Relaxed point defects in InO3H3 (R-3)

Each is one defect in a periodic cell, named by the atoms that it adds and removes. Nearby atoms may have rearranged, and its site needn't be the most stable one. Unless it was free, the lattice is the bulk crystal's, which may come from another functional.

O in place of one In atom (H48In15O49, charge +1, atomic moments summing to 1.7 μB), loosely relaxed in r2SCAN:
112
Lattice="5.6619 -3.2689 -9.1453 0 6.5378 -9.1453 5.6619 3.2689 9.1453" pbc="T T T"
O 6.589 1.607 -12.67
O 6.656 4.772 -12.664
O 3.918 3.365 -12.626
In 5.786 3.221 -11.502
H 3.358 5.666 -11.451
H 4.742 0.246 -11.333
H 8.835 3.911 -11.208
H 1.597 5.423 -11.064
H 5.991 -1.383 -10.915
H 9.614 5.824 -10.916
O 4.551 5.22 -10.426
O 7.518 3.2 -10.264
O 4.741 1.938 -10.16
H 1.67 4.501 -9.717
O 4.811 6.303 -9.664
H 5.436 1.522 -9.589
H 7.487 4.036 -9.606
H 6.648 -0.221 -9.259
H 3.643 4.157 -9.228
H 7.834 5.895 -9.213
In 5.624 -3.193 -9.09
In 2.83 1.644 -9.149
O 6.608 0.597 -8.708
O 2.876 3.844 -8.71
O 7.494 5.131 -8.723
O 10.449 4.983 -7.987
O 4.838 -1.648 -7.851
O 1.828 6.527 -7.894
O 3.784 1.161 -7.263
O 8.519 2.659 -7.277
O 4.708 6.106 -7.021
In 5.606 0.073 -6.862
In 8.52 4.852 -6.927
In 2.862 4.907 -6.808
H 3.088 0.678 -6.743
H 9.266 2.292 -6.736
H 4.688 6.984 -6.556
O 7.619 -1.145 -6.515
O 0.996 3.857 -6.468
O 8.538 7.028 -6.52
H 7.255 2.06 -6.379
H 3.908 2.551 -6.387
H 5.993 5.207 -6.35
O 6.571 1.634 -5.787
O 3.903 3.34 -5.775
O 6.671 4.786 -5.764
H 1.811 0.701 -5.133
H 9.83 1.138 -5.091
O 4.75 -0.587 -4.98
O 9.524 4.412 -5.037
O 2.855 6.043 -4.964
H 5.46 7.95 -4.989
H 2.569 2.618 -4.782
H 7.8 0.9 -4.683
H 6.664 6.244 -4.724
In 8.513 8.119 -4.677
In 5.721 3.235 -4.576
H 8.816 3.971 -4.495
H 4.718 0.225 -4.409
H 3.584 5.634 -4.428
In 2.906 8.203 -4.448
O 1.875 2.147 -4.254
O 8.565 0.534 -4.173
O 6.631 7.068 -4.167
H 5.945 -1.357 -4.084
H 1.597 5.318 -4.11
H 9.613 5.829 -4.07
O 7.563 3.266 -3.435
O 4.798 4.801 -3.377
O 4.757 1.687 -3.335
O 2.595 -0.533 -2.844
H 7.505 4.046 -2.83
H 4.141 4.36 -2.775
H 5.498 1.374 -2.694
O 10.464 2.692 -2.717
O 3.874 7.625 -2.617
In 2.826 1.618 -2.422
H 2.158 4.114 -2.404
H 8.241 5.926 -2.413
In 8.535 1.685 -2.284
In 5.667 6.439 -2.335
H 6.68 -0.088 -2.118
O 2.888 3.728 -1.854
O 7.547 5.477 -1.868
O 6.669 0.837 -1.82
O 9.66 0.142 -1.279
O 1.046 1.517 -1.181
O 6.67 8.208 -1.199
O 3.792 0.696 -0.537
O 8.535 2.839 -0.465
O 4.754 5.926 -0.439
In 2.835 4.901 -0.018
H 4.697 6.765 0.088
H 9.152 2.408 0.161
H 6.407 1.272 0.354
H 3.976 2.446 0.468
H 5.909 5.179 0.475
H 2.534 0.244 0.609
O 3.847 3.223 1.046
O 6.619 4.814 1.07
O 6.337 1.391 1.329
H 9.775 1.189 1.838
H 5.49 7.896 1.766
H 7.736 0.804 2.117
H 1.844 1.225 2.119
H 2.664 2.604 2.086
H 6.695 6.299 2.132
In 5.704 3.245 2.253
O 7.522 3.184 3.407
O 4.832 4.839 3.45
O 4.734 1.823 3.614
In 5.664 6.52 4.522
